Relaxed structures from a DFT study of Se on C's site in SiC (P63mc)

They can include metastable forms and reference structures, such as a clean host or a free molecule. Learned potentials proposed many of the starting structures, and made any amorphous part.

A periodic cell (C199SeSi200, charge +2), relaxed in HSE06:
400
Lattice="15.3638 0 0 -7.6819 13.3055 0 0 0 20.1123" pbc="T T T"
Se -4.609 7.984 1.829
C 3.073 0.007 1.886
C 6.159 0.013 1.88
C 9.22 -0.001 1.884
C 12.288 -0.001 1.884
C 15.35 0.013 1.88
C 7.677 2.644 1.88
C 13.831 2.643 1.88
C 1.536 2.661 1.885
C 4.609 2.661 1.885
C 10.754 2.66 1.886
C 0.005 5.319 1.886
C 3.073 5.323 1.885
C 6.14 5.319 1.886
C 9.194 5.278 1.883
C 12.315 5.278 1.883
C -1.486 7.985 1.883
C 1.554 7.989 1.88
C 4.591 7.989 1.88
C 7.631 7.985 1.883
C 0.001 10.645 1.886
C 3.073 10.647 1.884
C 6.144 10.645 1.886
C -3.046 10.688 1.883
C 9.191 10.688 1.883
Si 0.001 1.775 2.517
Si 3.073 1.783 2.517
Si 6.144 1.775 2.517
Si 9.218 1.767 2.517
Si 12.291 1.767 2.517
Si -1.506 4.389 2.518
Si 1.544 4.431 2.517
Si 4.601 4.431 2.517
Si 7.651 4.389 2.518
Si 10.754 4.416 2.535
Si 0.055 7.093 2.518
Si 3.073 7.095 2.517
Si 6.09 7.093 2.518
Si -1.52 9.767 2.535
Si 1.543 9.761 2.517
Si 4.603 9.761 2.517
Si 7.665 9.767 2.535
Si 0.006 12.422 2.517
Si 3.073 12.419 2.516
Si 6.139 12.422 2.517
Si -6.171 12.469 2.518
Si -3.048 12.468 2.518
Si -2.792 6.934 2.628
Si 8.937 6.934 2.628
Si -4.609 10.083 2.628
C 0 1.775 4.407
C 3.073 1.776 4.407
C 6.145 1.775 4.407
C 9.218 1.774 4.407
C 12.291 1.774 4.407
C -1.533 4.43 4.408
C 1.538 4.434 4.407
C 4.607 4.434 4.406
C 7.678 4.43 4.408
C 10.754 4.436 4.419
C -3.046 7.081 4.445
C 0.007 7.096 4.408
C 3.073 7.096 4.407
C 6.138 7.096 4.408
C 9.191 7.081 4.445
C -4.609 9.789 4.445
C -1.537 9.757 4.419
C 1.537 9.758 4.407
C 4.608 9.758 4.407
C 7.682 9.757 4.419
C -6.149 12.425 4.408
C -3.07 12.425 4.408
C 0 12.419 4.407
C 3.073 12.419 4.406
C 6.145 12.419 4.407
Si 3.073 0.008 5.036
Si 6.152 0.005 5.036
Si 9.22 -0.001 5.033
Si 12.289 -0.001 5.033
Si 15.357 0.005 5.036
Si 1.537 2.662 5.033
Si 4.609 2.662 5.033
Si 7.68 2.653 5.036
Si 10.754 2.651 5.037
Si 13.829 2.653 5.036
Si 0.007 5.318 5.036
Si 3.073 5.322 5.033
Si 6.138 5.318 5.036
Si -4.609 7.983 5.031
Si 1.544 7.986 5.036
Si 4.601 7.986 5.036
Si 0.008 10.65 5.037
Si 3.073 10.647 5.033
Si 6.137 10.65 5.037
Si 9.211 5.294 5.063
Si 12.298 5.294 5.063
Si -1.509 7.992 5.063
Si 7.654 7.992 5.063
Si -3.052 10.665 5.063
Si 9.197 10.665 5.063
C -0.001 0.001 6.917
C 3.073 0.001 6.916
C 6.146 0.001 6.917
C 9.218 0 6.915
C 12.291 0 6.915
C -1.537 2.66 6.917
C 1.536 2.661 6.915
C 4.609 2.661 6.915
C 7.682 2.66 6.917
C 10.754 2.659 6.918
C -3.071 5.317 6.93
C 0.001 5.322 6.916
C 3.073 5.322 6.915
C 6.145 5.322 6.916
C 9.216 5.317 6.93
C -4.609 7.983 6.905
C -1.531 7.985 6.93
C 1.537 7.984 6.917
C 4.608 7.984 6.917
C 7.676 7.985 6.93
C -6.15 10.649 6.93
C -3.069 10.649 6.93
C 0.001 10.645 6.918
C 3.072 10.645 6.915
C 6.144 10.646 6.918
Si 1.535 0.889 7.547
Si 4.61 0.889 7.547
Si 7.683 0.886 7.548
Si 10.754 0.884 7.548
Si 13.826 0.886 7.548
Si 0.001 3.547 7.547
Si 3.073 3.548 7.546
Si 6.144 3.547 7.547
Si 1.538 6.209 7.547
Si 4.607 6.209 7.547
Si 3.073 8.872 7.548
Si 1.539 11.533 7.548
Si 4.606 11.533 7.548
Si 9.218 3.54 7.555
Si 12.291 3.54 7.555
Si -1.531 6.206 7.555
Si 7.676 6.206 7.555
Si 10.754 6.206 7.552
Si -3.07 8.872 7.552
Si 0.007 8.874 7.555
Si 6.138 8.874 7.555
Si 9.215 8.872 7.552
Si -4.609 11.538 7.555
Si -1.53 11.536 7.555
Si 7.675 11.536 7.555
C 1.536 0.887 9.435
C 4.609 0.887 9.435
C 7.682 0.887 9.436
C 10.754 0.886 9.436
C 13.827 0.887 9.436
C 0 3.548 9.435
C 3.073 3.548 9.435
C 6.145 3.548 9.435
C 9.218 3.546 9.44
C 12.291 3.546 9.44
C -1.535 6.209 9.439
C 1.537 6.21 9.435
C 4.609 6.21 9.435
C 7.681 6.209 9.439
C 10.754 6.211 9.437
C -3.074 8.87 9.437
C 0.001 8.872 9.44
C 3.073 8.871 9.436
C 6.144 8.872 9.44
C 9.219 8.87 9.437
C -4.609 11.533 9.439
C -1.535 11.532 9.44
C 1.537 11.532 9.436
C 4.608 11.532 9.436
C 7.68 11.532 9.44
Si -0.001 0.002 10.059
Si 3.073 0.003 10.057
Si 6.146 0.002 10.059
Si 9.218 0 10.058
Si 12.291 0 10.058
Si -1.535 2.66 10.059
Si 1.537 2.662 10.057
Si 4.609 2.662 10.057
Si 7.681 2.66 10.059
Si 10.754 2.658 10.06
Si -3.072 5.321 10.059
Si 0.002 5.321 10.057
Si 3.073 5.322 10.057
Si 6.143 5.321 10.057
Si 9.217 5.321 10.059
Si -4.609 7.984 10.059
Si -1.535 7.983 10.059
Si 1.538 7.983 10.059
Si 4.607 7.983 10.059
Si 7.68 7.983 10.059
Si -6.146 10.646 10.059
Si -3.072 10.646 10.059
Si 0.002 10.646 10.06
Si 3.073 10.645 10.058
Si 6.143 10.646 10.06
C -0.001 0.001 11.942
C 3.073 0.002 11.94
C 6.146 0.001 11.942
C 9.218 0 11.943
C 12.291 0 11.943
C -1.536 2.66 11.942
C 1.536 2.661 11.941
C 4.609 2.661 11.941
C 7.681 2.66 11.942
C 10.754 2.66 11.943
C -3.073 5.322 11.942
C 0.001 5.322 11.94
C 3.073 5.322 11.941
C 6.144 5.322 11.94
C 9.218 5.322 11.942
C -4.609 7.984 11.942
C -1.536 7.983 11.942
C 1.537 7.984 11.942
C 4.608 7.984 11.942
C 7.681 7.983 11.942
C -6.146 10.645 11.942
C -3.073 10.645 11.942
C 0.001 10.645 11.943
C 3.073 10.645 11.943
C 6.144 10.645 11.943
Si 0.001 1.775 12.569
Si 3.073 1.776 12.568
Si 6.145 1.775 12.569
Si 9.218 1.773 12.57
Si 12.291 1.773 12.57
Si -1.534 4.434 12.565
Si 1.537 4.435 12.568
Si 4.608 4.435 12.568
Si 7.679 4.434 12.565
Si 10.754 4.433 12.566
Si -3.073 7.096 12.566
Si 0.003 7.095 12.565
Si 3.073 7.096 12.569
Si 6.142 7.095 12.565
Si 9.218 7.096 12.566
Si -4.609 9.758 12.566
Si -1.535 9.759 12.566
Si 1.537 9.758 12.57
Si 4.608 9.758 12.57
Si 7.68 9.759 12.566
Si -6.146 12.422 12.565
Si -3.073 12.422 12.565
Si 0 12.42 12.57
Si 3.073 12.419 12.57
Si 6.145 12.42 12.57
C 0.001 1.775 14.461
C 3.073 1.776 14.461
C 6.144 1.775 14.461
C 9.218 1.774 14.462
C 12.291 1.774 14.462
C -1.532 4.433 14.456
C 1.537 4.435 14.461
C 4.608 4.435 14.461
C 7.678 4.433 14.456
C 10.754 4.434 14.458
C -3.073 7.096 14.461
C 0.004 7.094 14.456
C 3.073 7.096 14.461
C 6.141 7.094 14.456
C 9.218 7.096 14.461
C -4.609 9.758 14.461
C -1.535 9.758 14.458
C 1.537 9.757 14.462
C 4.608 9.757 14.462
C 7.68 9.758 14.458
C -6.146 12.423 14.456
C -3.073 12.423 14.456
C 0 12.419 14.462
C 3.073 12.419 14.462
C 6.145 12.419 14.462
Si -0.001 0.002 15.077
Si 3.073 0.004 15.076
Si 6.146 0.002 15.078
Si 9.219 0 15.08
Si 12.29 0 15.08
Si -1.535 2.66 15.078
Si 1.537 2.662 15.08
Si 4.608 2.662 15.08
Si 7.68 2.66 15.078
Si 10.754 2.659 15.077
Si -3.068 5.316 15.064
Si 0.003 5.321 15.076
Si 3.073 5.322 15.08
Si 6.142 5.321 15.076
Si 9.213 5.316 15.064
Si -4.609 7.984 15.07
Si -1.528 7.982 15.064
Si 1.538 7.983 15.078
Si 4.607 7.983 15.077
Si 7.674 7.982 15.064
Si 0.002 10.646 15.077
Si 3.073 10.645 15.08
Si 6.143 10.646 15.077
Si -6.148 10.653 15.064
Si -3.07 10.653 15.064
C 0 0.003 16.967
C 3.073 0.003 16.966
C 6.146 0.003 16.967
C 9.218 0 16.968
C 12.29 0 16.968
C -1.534 2.66 16.967
C 1.537 2.662 16.968
C 4.608 2.662 16.968
C 7.68 2.66 16.967
C 10.754 2.66 16.967
C -3.063 5.313 16.951
C 0.002 5.321 16.966
C 3.073 5.322 16.968
C 6.143 5.321 16.966
C 9.208 5.313 16.951
C -4.609 7.984 16.986
C -1.523 7.979 16.951
C 1.539 7.983 16.967
C 4.607 7.982 16.967
C 7.668 7.979 16.951
C 0.001 10.645 16.967
C 3.073 10.645 16.968
C 6.144 10.645 16.967
C -6.149 10.658 16.951
C -3.07 10.658 16.951
Si 10.754 6.166 17.537
Si -3.035 8.892 17.537
Si 9.18 8.892 17.537
Si 1.536 0.89 17.593
Si 4.61 0.89 17.593
Si 7.683 0.887 17.592
Si 10.754 0.885 17.594
Si 13.826 0.887 17.592
Si 0.001 3.547 17.593
Si 3.073 3.548 17.595
Si 6.144 3.547 17.593
Si 9.215 3.539 17.588
Si 12.294 3.539 17.588
Si -1.531 6.206 17.581
Si 1.538 6.209 17.593
Si 4.607 6.209 17.593
Si 7.676 6.206 17.581
Si 0.009 8.873 17.588
Si 3.073 8.872 17.592
Si 6.136 8.873 17.588
Si -4.609 11.538 17.581
Si -1.53 11.539 17.588
Si 1.538 11.533 17.594
Si 4.607 11.533 17.594
Si 7.675 11.539 17.588
C 10.754 6.169 19.438
C -3.038 8.891 19.438
C 9.183 8.891 19.438
C 1.535 0.888 19.488
C 4.61 0.888 19.488
C 7.684 0.886 19.485
C 10.754 0.887 19.489
C 13.825 0.886 19.485
C 0 3.547 19.488
C 3.073 3.548 19.49
C 6.145 3.547 19.488
C 9.217 3.545 19.486
C 12.292 3.545 19.486
C -1.533 6.208 19.483
C 1.537 6.21 19.488
C 4.608 6.21 19.488
C 7.679 6.208 19.483
C 0.004 8.871 19.486
C 3.073 8.873 19.485
C 6.141 8.871 19.486
C -4.609 11.535 19.483
C -1.534 11.535 19.487
C 1.536 11.532 19.489
C 4.609 11.532 19.489
C 7.679 11.535 19.486
Si -4.609 7.984 19.672
Si -0.004 0.007 20.105
Si 3.073 0.01 20.107
Si 6.149 0.007 20.105
Si 9.219 0 20.109
Si 12.29 0 20.109
Si -1.533 2.655 20.105
Si 1.538 2.662 20.109
Si 4.608 2.662 20.109
Si 7.678 2.655 20.105
Si 10.754 2.658 20.108
Si -3.055 5.31 20.092
Si 0.008 5.317 20.107
Si 3.073 5.321 20.109
Si 6.137 5.317 20.107
Si 9.2 5.31 20.092
Si -1.517 7.975 20.092
Si 1.544 7.983 20.105
Si 4.602 7.983 20.105
Si 7.662 7.975 20.092
Si 0.003 10.647 20.108
Si 3.073 10.646 20.109
Si 6.142 10.647 20.108
Si -6.148 10.666 20.092
Si -3.071 10.666 20.092

A periodic cell (C199SeSi200, charge +1, net moment 1 μB), relaxed in HSE06:
400
Lattice="15.3638 0 0 -7.6819 13.3055 0 0 0 20.1123" pbc="T T T"
Si 7.682 2.662 -0.002
Si 6.147 5.323 -0.002
Si 9.217 5.323 -0.001
Si -4.61 7.984 -0.001
Si 4.611 7.984 -0.002
Si 7.682 7.983 -0.001
Si -6.146 10.643 -0.002
Si -3.073 10.644 -0.002
Si 3.073 10.644 -0.002
Si 6.146 10.643 -0.002
C 6.146 0 1.883
C 9.218 0 1.883
C 1.539 2.66 1.879
C 4.613 2.663 1.879
C 7.682 2.662 1.884
C 10.752 2.663 1.881
C 13.825 2.66 1.88
C 0 5.325 1.88
C 3.075 5.324 1.88
C 6.146 5.323 1.885
C 9.218 5.323 1.886
C 12.289 5.324 1.882
C -4.61 7.984 1.886
C -1.539 7.986 1.881
C 1.539 7.986 1.88
C 4.61 7.984 1.885
C 7.682 7.983 1.886
C -6.146 10.644 1.885
C -3.073 10.644 1.884
C 0 10.645 1.883
C 3.073 10.644 1.884
C 6.146 10.643 1.885
C -4.608 13.302 1.879
C 4.608 13.302 1.88
C 7.682 13.303 1.88
Si 0 1.771 2.496
Si 3.08 1.77 2.496
Si 6.147 1.774 2.509
Si 9.216 1.774 2.509
Si 12.284 1.77 2.496
Si -1.539 4.437 2.497
Si 1.54 4.437 2.496
Si 4.611 4.435 2.509
Si 7.682 4.436 2.512
Si 10.753 4.436 2.509
Si -3.074 7.098 2.509
Si 0 7.105 2.496
Si 3.074 7.098 2.508
Si 6.146 7.097 2.513
Si 9.218 7.097 2.513
Si -4.609 9.758 2.512
Si -1.537 9.76 2.509
Si 1.537 9.759 2.509
Si 4.609 9.757 2.511
Si 7.682 9.757 2.513
Si -6.145 12.417 2.509
Si -3.071 12.417 2.509
Si 0 12.419 2.51
Si 3.071 12.417 2.509
Si 6.145 12.417 2.508
C 0 1.772 4.39
C 3.088 1.765 4.384
C 6.148 1.773 4.401
C 9.216 1.773 4.402
C 12.277 1.766 4.386
C -1.539 4.437 4.392
C 1.539 4.437 4.39
C 4.61 4.435 4.403
C 7.682 4.435 4.405
C 10.754 4.435 4.405
C -3.073 7.097 4.405
C 0 7.113 4.386
C 3.073 7.099 4.402
C 6.146 7.096 4.406
C 9.218 7.096 4.406
C -4.609 9.758 4.405
C -1.537 9.76 4.402
C 1.537 9.76 4.402
C 4.609 9.758 4.405
C 7.682 9.758 4.406
C -6.145 12.418 4.403
C -3.07 12.417 4.401
C 0.001 12.418 4.401
C 3.07 12.417 4.402
C 6.144 12.418 4.402
Si 6.148 -0.001 5.02
Si 9.217 -0.001 5.022
Si 1.559 2.648 4.97
Si 13.807 2.648 4.969
Si 4.617 2.659 5.018
Si 7.681 2.661 5.023
Si 10.747 2.66 5.018
Si 0.001 5.347 4.969
Si 3.076 5.326 5.016
Si 6.146 5.323 5.025
Si 9.216 5.323 5.025
Si 12.288 5.324 5.019
Si -4.611 7.985 5.025
Si -1.538 7.991 5.018
Si 1.539 7.991 5.017
Si 4.611 7.984 5.024
Si 7.682 7.984 5.026
Si -6.145 10.644 5.025
Si -3.072 10.646 5.023
Si 0 10.647 5.022
Si 3.072 10.645 5.022
Si 6.146 10.643 5.024
Si -4.604 13.3 5.018
Si 4.604 13.3 5.017
Si 7.681 13.301 5.016
C 9.217 -0.001 6.91
C 15.361 0 6.909
C 1.561 2.647 6.86
C 13.803 2.647 6.864
C 4.613 2.658 6.905
C 7.681 2.659 6.909
C 10.751 2.658 6.908
C -3.072 5.322 6.917
C 3.072 5.325 6.909
C 6.145 5.321 6.913
C 9.218 5.322 6.913
C 0 5.351 6.864
C -4.609 7.984 6.913
C -1.536 7.989 6.908
C 1.535 7.989 6.907
C 4.609 7.984 6.912
C 7.682 7.983 6.913
C -6.145 10.646 6.913
C -3.071 10.646 6.909
C 0 10.647 6.91
C 3.071 10.646 6.909
C 6.145 10.645 6.912
C -4.604 13.304 6.905
C -1.533 13.304 6.905
C 4.604 13.304 6.907
Si 0.001 3.548 7.215
Si 1.542 0.872 7.527
Si 4.618 0.882 7.538
Si 7.681 0.886 7.54
Si 10.748 0.883 7.538
Si 13.819 0.873 7.526
Si 6.149 3.547 7.544
Si 9.211 3.548 7.538
Si 12.276 3.547 7.527
Si 3.089 3.551 7.527
Si -1.543 6.223 7.527
Si 1.544 6.223 7.526
Si 4.613 6.212 7.542
Si 7.681 6.21 7.542
Si 10.749 6.213 7.542
Si -3.076 8.877 7.538
Si 0 8.878 7.538
Si 3.076 8.875 7.537
Si 6.147 8.87 7.541
Si 9.217 8.871 7.542
Si -4.606 11.529 7.544
Si -1.536 11.533 7.54
Si 1.535 11.532 7.54
Si 4.607 11.527 7.537
Si 7.682 11.527 7.542
C 1.547 0.822 9.416
C 13.798 0.846 9.432
C 4.629 0.876 9.425
C 7.684 0.887 9.433
C 10.747 0.883 9.434
C 6.161 3.547 9.435
C 12.241 3.548 9.431
C 3.135 3.571 9.416
C 9.203 3.552 9.431
C 4.612 6.214 9.434
C 7.681 6.211 9.433
C 10.752 6.211 9.434
C -1.561 6.253 9.431
C 1.557 6.255 9.432
C -3.083 8.882 9.431
C 0 8.879 9.434
C 3.083 8.883 9.431
C 6.147 8.87 9.433
C 9.216 8.87 9.434
C -4.6 11.519 9.435
C -1.535 11.53 9.433
C 1.537 11.531 9.434
C 4.604 11.517 9.431
C 7.68 11.527 9.434
Se 0.063 3.512 9.463
Si 4.639 2.643 10.072
Si 7.679 2.659 10.058
Si 10.703 2.654 10.061
Si 3.087 5.329 10.064
Si 6.149 5.319 10.057
Si 9.211 5.325 10.057
Si 12.276 5.331 10.067
Si -1.556 8.032 10.061
Si 1.555 8.03 10.061
Si 4.615 7.986 10.058
Si 7.681 7.984 10.057
Si 10.749 7.989 10.057
Si -6.141 10.643 10.057
Si -3.072 10.648 10.058
Si 3.071 10.646 10.058
Si 6.146 10.638 10.058
Si -0.001 10.654 10.059
Si -4.578 13.289 10.072
Si -1.528 13.301 10.057
Si 1.528 13.302 10.059
Si 4.578 13.267 10.061
Si 7.683 13.29 10.064
Si 1.986 2.402 10.249
Si 13.556 2.507 10.17
Si -0.002 5.635 10.17
C 0 -0.001 11.945
C 6.146 0 11.945
C 7.685 2.66 11.944
C 10.746 2.658 11.947
C 3.073 5.323 11.945
C 6.147 5.325 11.942
C 9.217 5.323 11.942
C 12.288 5.324 11.944
C -4.61 7.985 11.942
C -1.538 7.993 11.947
C 1.538 7.993 11.947
C 4.609 7.985 11.942
C 7.681 7.984 11.941
C -3.07 10.642 11.944
C 0.001 10.647 11.945
C 3.072 10.645 11.943
C 6.144 10.644 11.942
C 9.217 10.642 11.942
C 1.535 13.304 11.945
C 4.602 13.3 11.948
C 13.797 2.647 11.986
C 1.541 2.658 12.016
C 4.631 2.667 11.958
C -0.003 5.356 11.986
C -4.603 13.284 11.958
Si -0.001 1.763 12.591
Si 3.105 1.755 12.582
Si 6.154 1.775 12.582
Si 9.21 1.771 12.578
Si 12.256 1.755 12.612
Si -1.55 4.443 12.587
Si 1.545 4.442 12.591
Si 4.62 4.434 12.579
Si 7.679 4.434 12.573
Si 10.746 4.435 12.577
Si -3.077 7.104 12.577
Si -0.001 7.136 12.612
Si 3.076 7.101 12.577
Si 6.147 7.097 12.572
Si 9.216 7.098 12.572
Si -4.609 9.761 12.573
Si -1.538 9.767 12.578
Si 1.537 9.766 12.579
Si 4.609 9.758 12.574
Si 7.682 9.756 12.572
Si -6.139 12.41 12.579
Si -3.069 12.411 12.582
Si -0.002 12.42 12.576
Si 3.066 12.413 12.579
Si 6.143 12.414 12.577
C -0.003 1.772 14.472
C 3.084 1.768 14.477
C 6.15 1.772 14.47
C 9.217 1.773 14.467
C 12.282 1.77 14.485
C -1.536 4.435 14.467
C 1.537 4.439 14.472
C 4.609 4.436 14.468
C 7.681 4.435 14.464
C 10.754 4.435 14.465
C -3.072 7.097 14.465
C -0.001 7.107 14.485
C 3.072 7.098 14.466
C 6.145 7.097 14.462
C 9.218 7.097 14.463
C -4.609 9.758 14.464
C -1.536 9.759 14.467
C 1.537 9.76 14.468
C 4.609 9.758 14.464
C 7.682 9.758 14.462
C -6.146 12.419 14.468
C -3.069 12.416 14.47
C 0.001 12.418 14.466
C 3.071 12.417 14.468
C 6.144 12.419 14.466
Si 6.147 -0.001 15.091
Si 9.217 -0.001 15.089
Si 1.543 2.657 15.086
Si 4.614 2.659 15.092
Si 7.681 2.661 15.089
Si 10.747 2.662 15.096
Si 13.826 2.659 15.093
Si 0.001 5.325 15.093
Si 3.076 5.325 15.092
Si 6.146 5.323 15.087
Si 9.216 5.323 15.086
Si 12.288 5.324 15.089
Si -4.611 7.985 15.086
Si -1.541 7.99 15.096
Si 1.541 7.99 15.096
Si 4.611 7.984 15.086
Si 7.681 7.984 15.085
Si -6.146 10.644 15.087
Si -3.073 10.645 15.089
Si 0 10.647 15.089
Si 3.073 10.644 15.089
Si 6.146 10.643 15.086
Si -4.605 13.303 15.092
Si 4.606 13.299 15.096
Si 7.681 13.302 15.092
C -0.001 -0.001 16.974
C 6.146 0 16.974
C 9.218 0 16.973
C -1.538 2.661 16.974
C 1.537 2.661 16.971
C 4.612 2.662 16.975
C 7.682 2.662 16.973
C 10.752 2.662 16.976
C -3.074 5.323 16.971
C -0.001 5.323 16.974
C 3.074 5.324 16.974
C 6.146 5.323 16.971
C 9.218 5.323 16.97
C -4.61 7.984 16.97
C -1.539 7.985 16.976
C 1.538 7.985 16.976
C 4.61 7.984 16.971
C 7.682 7.983 16.97
C -6.146 10.643 16.971
C -3.073 10.644 16.973
C 0 10.645 16.973
C 3.073 10.644 16.972
C 6.146 10.644 16.971
C -4.609 13.303 16.975
C 4.609 13.303 16.976
Si 1.537 0.886 17.599
Si 4.61 0.887 17.601
Si 7.682 0.888 17.601
Si 10.753 0.887 17.601
Si 13.827 0.886 17.601
Si 0.001 3.548 17.599
Si 3.075 3.548 17.599
Si 6.147 3.55 17.601
Si 12.289 3.549 17.601
Si 9.216 3.55 17.602
Si -1.538 6.21 17.601
Si 1.538 6.21 17.601
Si 4.611 6.21 17.6
Si 7.682 6.21 17.599
Si 10.753 6.211 17.599
Si -3.075 8.872 17.602
Si 0 8.872 17.601
Si 3.075 8.871 17.601
Si 6.146 8.87 17.599
Si 9.217 8.87 17.599
Si -4.61 11.53 17.601
Si -1.537 11.532 17.601
Si 1.537 11.532 17.601
Si 4.61 11.529 17.601
Si 7.682 11.53 17.6
C 1.536 0.886 19.489
C 4.61 0.887 19.491
C 7.682 0.888 19.492
C 10.754 0.887 19.491
C 13.827 0.886 19.49
C 0 3.548 19.489
C 3.074 3.549 19.489
C 6.147 3.55 19.491
C 9.217 3.55 19.491
C 12.29 3.549 19.49
C -1.537 6.21 19.49
C 1.537 6.21 19.49
C 4.611 6.21 19.49
C 7.682 6.21 19.491
C 10.754 6.21 19.49
C -3.075 8.871 19.491
C 0 8.871 19.491
C 3.075 8.871 19.491
C 6.146 8.87 19.49
C 9.218 8.87 19.491
C -4.61 11.53 19.491
C -1.537 11.531 19.492
C 1.537 11.531 19.491
C 4.61 11.53 19.491
C 7.682 11.53 19.49
Si 6.146 0 20.11
Si 9.218 0 20.11
Si -1.537 2.661 20.105
Si 1.538 2.661 20.105
Si 4.611 2.662 20.107
Si 10.752 2.662 20.108
Si -3.075 5.324 20.108
Si 0 5.323 20.105
Si 3.075 5.323 20.107
Si -1.538 7.985 20.108
Si 1.538 7.985 20.107
Si 0 10.645 20.11
Si -7.682 13.303 20.107
Si -4.609 13.303 20.107
Si 4.609 13.304 20.107
